Relaxed structures: P42/nmc ZrO2(100) on I-42d CuBS2(101)

3 cells of ZrO2(100) on 2 of CuBS2(101), with [001] along [010]; the film is strained by −4.4% and −4.6% in the plane and +3.6% along its normal. The learned potential PET-MAD placed the film on the substrate, for up to three pairs of terminations. DFT then relaxed up to 6 Å on each side of the interface, with the rest of the substrate held and the rest of the film rigid, and the same atoms of each slab alone.

The interface (20 B, 20 Cu, 66 O, 40 S and 33 Zr atoms), relaxed in r2SCAN+rVV10:
179
Lattice="4.9743 0 0 0 10.2938 0 0 0 56" pbc="T T F"
S 1.211 3.147 7.105
S 3.699 8.294 7.105
S 3.466 1.064 7.734
S 0.979 6.211 7.734
B 0.268 4.503 7.922
B 2.755 9.65 7.922
B 2.464 2.561 8.41
B 4.951 7.708 8.41
S 3.653 4.152 8.752
S 1.166 9.299 8.752
Cu 4.912 0.728 9.48
Cu 2.424 5.875 9.48
S 1.515 2.241 10.067
S 4.003 7.388 10.067
Cu 0.007 3.855 10.561
Cu 2.494 9.002 10.561
S 3.728 0.425 11.374
S 1.241 5.572 11.374
B 2.484 1.873 11.693
B 4.971 7.02 11.693
S 3.468 3.468 12.229
S 0.981 8.615 12.229
B 2.487 5.055 12.773
B 0 10.202 12.773
S 1.244 1.368 13.087
S 3.731 6.515 13.087
Cu 0 3.083 13.862
Cu 2.487 8.229 13.862
S 1.507 4.67 14.406
S 3.994 9.817 14.406
Cu 2.487 1.11 14.95
Cu 0 6.257 14.95
S 3.731 2.824 15.725
S 1.244 7.971 15.725
B 2.487 4.284 16.039
B 0 9.431 16.039
S 0.981 0.725 16.584
S 3.468 5.872 16.584
B 0 2.312 17.128
B 2.487 7.459 17.128
S 1.244 3.772 17.442
S 3.731 8.919 17.442
Cu 2.487 0.339 18.217
Cu 0 5.486 18.217
S 3.994 1.927 18.761
S 1.507 7.073 18.761
Cu 2.487 3.514 19.305
Cu 0 8.661 19.305
S 1.244 0.081 20.08
S 3.731 5.228 20.08
B 0 1.541 20.394
B 2.487 6.688 20.394
S 0.981 3.128 20.939
S 3.468 8.275 20.939
B 0 4.716 21.483
B 2.487 9.863 21.483
S 3.731 1.029 21.797
S 1.244 6.176 21.797
Cu 2.487 2.743 22.572
Cu 0 7.89 22.572
S 3.986 4.336 23.119
S 1.501 9.474 23.122
Cu 4.924 0.738 23.699
Cu 2.466 5.901 23.675
S 1.215 2.489 24.363
S 3.734 7.612 24.43
B 2.49 9.067 24.748
B 4.95 3.911 24.759
S 3.398 0.383 25.322
S 0.994 5.485 25.317
B 2.392 2.063 25.795
B 4.963 7.073 25.844
S 3.765 3.357 26.192
S 1.238 8.556 26.154
Cu 0.097 0.117 26.708
Cu 2.715 5.272 26.673
S 1.482 1.704 27.454
S 4.23 6.665 27.548
Cu 2.431 7.821 27.823
Cu 3.214 0.855 28.414
O 1.659 7.744 29.581
O 4.395 0.767 29.852
O 4.341 4.275 29.937
O 1.82 4.317 29.992
Zr 0.548 6.041 30.126
Zr 0.6 2.611 30.165
O 1.845 0.81 30.274
O 4.269 7.734 30.325
Zr 0.634 9.36 30.274
Zr 3.069 4.302 31.619
Zr 3.109 0.852 31.836
O 4.293 2.544 31.847
O 1.88 6.155 31.834
O 1.754 2.642 31.938
O 1.88 9.211 31.945
O 4.437 5.839 32
O 4.427 9.571 32.047
Zr 3.345 7.681 32.126
O 2.257 0.809 33.764
O 2.294 4.345 33.758
Zr 0.859 5.933 33.839
O 4.665 7.701 33.77
O 4.711 0.888 33.94
Zr 0.825 2.589 33.884
O 2.21 7.693 33.934
Zr 0.825 9.458 33.867
O 4.73 4.251 33.964
Zr 3.301 0.848 35.709
O 1.871 2.566 35.709
O 4.411 2.565 35.71
Zr 3.301 4.28 35.709
O 1.871 5.997 35.709
O 4.411 5.996 35.71
Zr 3.301 7.711 35.709
O 1.871 9.428 35.709
O 4.411 9.427 35.71
O 2.278 0.842 37.573
O 4.713 0.843 37.573
Zr 0.85 2.558 37.572
O 2.278 4.273 37.573
O 4.713 4.274 37.573
Zr 0.85 5.99 37.572
O 2.278 7.704 37.573
O 4.713 7.706 37.573
Zr 0.85 9.421 37.572
Zr 3.301 0.848 39.435
O 1.871 2.566 39.435
O 4.411 2.565 39.437
Zr 3.301 4.28 39.435
O 1.871 5.997 39.435
O 4.411 5.996 39.437
Zr 3.301 7.711 39.435
O 1.871 9.428 39.435
O 4.411 9.427 39.437
O 2.278 0.842 41.3
O 4.713 0.843 41.3
Zr 0.85 2.558 41.299
O 2.278 4.273 41.3
O 4.713 4.274 41.3
Zr 0.85 5.99 41.299
O 2.278 7.704 41.3
O 4.713 7.706 41.3
Zr 0.85 9.421 41.299
Zr 3.301 0.848 43.162
O 1.871 2.566 43.162
O 4.411 2.565 43.164
Zr 3.301 4.28 43.162
O 1.871 5.997 43.162
O 4.411 5.996 43.164
Zr 3.301 7.711 43.162
O 1.871 9.428 43.162
O 4.411 9.427 43.164
Zr 0.807 2.563 44.924
Zr 0.807 5.995 44.924
Zr 0.807 9.426 44.924
O 4.725 0.848 44.961
O 4.725 4.28 44.961
O 4.725 7.711 44.961
O 2.284 0.851 45.059
O 2.284 4.282 45.059
O 2.284 7.713 45.059
O 1.66 2.564 46.893
O 4.178 2.564 46.937
O 1.66 5.995 46.893
O 4.178 5.995 46.937
O 1.66 9.427 46.893
O 4.178 9.427 46.937
Zr 2.988 0.848 47.145
Zr 2.988 4.279 47.145
Zr 2.988 7.711 47.145
Zr 0.474 2.565 48.546
Zr 0.474 5.996 48.546
Zr 0.474 9.428 48.546
O 1.761 0.851 48.804
O 1.761 4.282 48.804
O 1.761 7.713 48.804
O 4.291 0.849 48.89
O 4.291 4.28 48.89
O 4.291 7.711 48.89

The strained slab of P42/nmc ZrO2(100) alone (66 O and 33 Zr atoms), relaxed in r2SCAN+rVV10:
99
Lattice="4.9743 0 0 0 10.2938 0 0 0 33.6" pbc="T T F"
O 1.402 7.722 7.049
O 4.276 0.833 7.592
O 4.275 4.316 7.591
O 1.734 0.846 7.697
O 1.734 4.304 7.695
Zr 0.462 2.575 7.941
Zr 0.541 6.083 7.874
O 4.111 7.721 7.944
Zr 0.541 9.361 7.875
Zr 3.011 0.828 9.279
Zr 3.011 4.321 9.277
O 1.844 6.206 9.489
O 1.844 9.237 9.49
O 1.706 2.575 9.583
O 4.21 2.575 9.57
O 4.39 5.859 9.703
O 4.39 9.583 9.703
Zr 3.349 7.721 9.816
O 2.293 0.791 11.387
O 2.293 4.358 11.387
O 4.677 7.721 11.447
Zr 0.837 5.946 11.522
Zr 0.837 9.497 11.522
Zr 0.834 2.575 11.558
O 2.207 7.721 11.582
O 4.748 0.893 11.651
O 4.748 4.256 11.652
Zr 3.308 0.858 13.363
O 1.878 2.576 13.363
O 4.418 2.575 13.365
Zr 3.308 4.29 13.363
O 1.878 6.007 13.363
O 4.418 6.006 13.365
Zr 3.308 7.721 13.363
O 1.878 9.438 13.363
O 4.418 9.437 13.365
O 2.285 0.852 15.227
O 4.72 0.853 15.228
Zr 0.857 2.568 15.227
O 2.285 4.283 15.227
O 4.72 4.284 15.228
Zr 0.857 6 15.227
O 2.285 7.714 15.227
O 4.72 7.716 15.228
Zr 0.857 9.431 15.227
Zr 3.308 0.858 17.09
O 1.878 2.576 17.09
O 4.418 2.575 17.092
Zr 3.308 4.29 17.09
O 1.878 6.007 17.09
O 4.418 6.006 17.092
Zr 3.308 7.721 17.09
O 1.878 9.438 17.09
O 4.418 9.437 17.092
O 2.285 0.852 18.954
O 4.72 0.853 18.954
Zr 0.857 2.568 18.953
O 2.285 4.283 18.954
O 4.72 4.284 18.954
Zr 0.857 6 18.953
O 2.285 7.714 18.954
O 4.72 7.716 18.954
Zr 0.857 9.431 18.953
Zr 3.308 0.858 20.817
O 1.878 2.576 20.817
O 4.418 2.575 20.818
Zr 3.308 4.29 20.817
O 1.878 6.007 20.817
O 4.418 6.006 20.818
Zr 3.308 7.721 20.817
O 1.878 9.438 20.817
O 4.418 9.437 20.818
O 4.732 0.858 22.616
Zr 0.814 2.573 22.579
O 4.732 4.29 22.616
Zr 0.814 6.005 22.579
O 4.732 7.721 22.616
Zr 0.814 9.436 22.579
O 2.292 0.861 22.714
O 2.292 4.292 22.714
O 2.292 7.723 22.714
O 1.667 2.574 24.547
O 1.667 6.005 24.547
O 1.667 9.437 24.547
O 4.185 2.574 24.592
O 4.185 6.005 24.592
O 4.185 9.437 24.592
Zr 2.995 0.858 24.799
Zr 2.995 4.289 24.799
Zr 2.995 7.721 24.799
Zr 0.481 2.575 26.201
Zr 0.481 6.006 26.201
Zr 0.481 9.438 26.201
O 1.768 0.861 26.459
O 4.298 0.859 26.545
O 1.768 4.292 26.459
O 4.298 4.29 26.545
O 1.768 7.723 26.459
O 4.298 7.721 26.545

The interface (20 B, 20 Cu, 66 O, 40 S and 33 Zr atoms), relaxed in r2SCAN+rVV10:
179
Lattice="4.9743 0 0 0 10.2938 0 0 0 56" pbc="T T F"
S 4.327 5.088 7.068
S 1.839 10.235 7.068
Cu 2.574 3.954 7.219
Cu 0.087 9.101 7.219
Cu 0.241 1.209 8.04
Cu 2.728 6.356 8.04
S 1.191 3.138 8.589
S 3.678 8.284 8.589
B 4.929 4.648 8.835
B 2.442 9.795 8.835
S 3.47 1.075 9.406
S 0.982 6.222 9.406
B 2.497 2.661 9.967
B 0.01 7.808 9.967
S 3.721 4.126 10.277
S 1.234 9.273 10.277
Cu 4.962 0.695 11.049
Cu 2.475 5.842 11.049
S 1.515 2.265 11.593
S 4.002 7.412 11.593
Cu 0 3.853 12.136
Cu 2.487 9 12.136
S 3.731 0.42 12.911
S 1.244 5.567 12.911
B 2.487 1.881 13.225
B 0 7.027 13.225
S 3.468 3.468 13.769
S 0.981 8.615 13.769
B 2.487 5.055 14.314
B 0 10.202 14.314
S 1.244 1.368 14.628
S 3.731 6.515 14.628
Cu 0 3.083 15.402
Cu 2.487 8.229 15.402
S 1.507 4.67 15.947
S 3.994 9.817 15.947
Cu 2.487 1.11 16.491
Cu 0 6.257 16.491
S 3.731 2.824 17.266
S 1.244 7.971 17.266
B 2.487 4.284 17.58
B 0 9.431 17.58
S 0.981 0.725 18.124
S 3.468 5.872 18.124
B 0 2.312 18.669
B 2.487 7.459 18.669
S 1.244 3.772 18.983
S 3.731 8.919 18.983
Cu 2.487 0.339 19.758
Cu 0 5.486 19.758
S 3.994 1.927 20.302
S 1.507 7.073 20.302
Cu 2.487 3.514 20.846
Cu 0 8.661 20.846
S 1.244 0.081 21.621
S 3.731 5.228 21.621
B 0 1.541 21.935
B 2.487 6.688 21.935
S 0.981 3.128 22.479
S 3.468 8.275 22.479
B 4.963 4.723 23.013
B 2.474 9.87 23.024
S 3.721 1.024 23.349
S 1.233 6.176 23.334
Cu 2.456 2.727 24.177
Cu 4.963 7.884 24.16
S 3.98 4.354 24.619
S 1.502 9.507 24.646
Cu 2.41 5.872 25.228
Cu 4.879 0.71 25.265
S 3.633 7.59 25.937
S 1.118 2.441 25.957
B 4.945 4.055 26.266
B 2.444 9.162 26.308
B 0.267 7.229 26.724
B 2.685 2.1 26.809
S 0.968 5.526 26.947
S 3.427 0.396 27.013
S 3.627 3.514 27.519
S 1.193 8.557 27.575
O 2.267 2.219 30.035
O 2.25 5.667 30.097
O 4.709 5.677 30.128
O 4.731 2.211 30.205
O 2.261 9.105 30.157
O 4.716 9.077 30.16
Zr 3.442 0.517 30.399
Zr 3.43 3.94 30.367
Zr 3.418 7.376 30.419
Zr 0.955 5.653 31.821
Zr 0.965 2.231 31.859
Zr 0.967 9.096 31.864
O 2.164 0.539 32.035
O 2.155 3.936 32.008
O 4.601 3.963 32.048
O 2.152 7.363 32.046
O 4.613 0.493 32.07
O 4.608 7.372 32.063
O 0.162 2.231 33.888
O 0.165 5.662 33.897
O 0.158 9.086 33.908
O 2.589 9.093 33.943
Zr 3.666 0.514 33.998
O 2.596 2.234 33.968
Zr 3.674 3.95 33.996
O 2.596 5.655 33.964
Zr 3.669 7.371 34.001
O 2.291 0.514 35.788
O 4.724 0.514 35.787
Zr 1.18 2.228 35.787
O 2.291 3.945 35.788
O 4.724 3.946 35.787
Zr 1.18 5.66 35.787
O 2.291 7.376 35.788
O 4.724 7.377 35.787
Zr 1.18 9.091 35.787
Zr 3.703 0.507 37.65
O 0.158 2.222 37.651
O 2.592 2.223 37.651
Zr 3.703 3.939 37.65
O 0.158 5.653 37.651
O 2.592 5.654 37.651
Zr 3.703 7.37 37.65
O 0.158 9.085 37.651
O 2.592 9.086 37.651
O 2.291 0.514 39.515
O 4.724 0.514 39.513
Zr 1.18 2.228 39.513
O 2.291 3.945 39.515
O 4.724 3.946 39.513
Zr 1.18 5.66 39.513
O 2.291 7.376 39.515
O 4.724 7.377 39.513
Zr 1.18 9.091 39.513
Zr 3.703 0.507 41.377
O 0.158 2.222 41.378
O 2.592 2.223 41.378
Zr 3.703 3.939 41.377
O 0.158 5.653 41.378
O 2.592 5.654 41.378
Zr 3.703 7.37 41.377
O 0.158 9.085 41.378
O 2.592 9.086 41.378
O 2.291 0.514 43.242
O 4.724 0.514 43.24
Zr 1.18 2.228 43.24
O 2.291 3.945 43.242
O 4.724 3.946 43.24
Zr 1.18 5.66 43.24
O 2.291 7.376 43.242
O 4.724 7.377 43.24
Zr 1.18 9.091 43.24
Zr 3.661 0.512 45.002
O 2.604 2.228 45.039
Zr 3.661 3.943 45.002
O 2.604 5.66 45.039
Zr 3.661 7.375 45.002
O 2.604 9.091 45.039
O 0.164 2.231 45.138
O 0.164 5.662 45.138
O 0.164 9.093 45.138
O 2.057 0.513 47.015
O 4.514 0.513 46.971
O 2.057 3.944 47.015
O 4.514 3.944 46.971
O 2.057 7.375 47.015
O 4.514 7.375 46.971
Zr 0.867 2.228 47.223
Zr 0.867 5.66 47.223
Zr 0.867 9.091 47.223
Zr 3.328 0.514 48.624
Zr 3.328 3.945 48.624
Zr 3.328 7.376 48.624
O 4.615 2.231 48.882
O 4.615 5.662 48.882
O 4.615 9.093 48.882
O 2.17 2.229 48.968
O 2.17 5.66 48.968
O 2.17 9.091 48.968
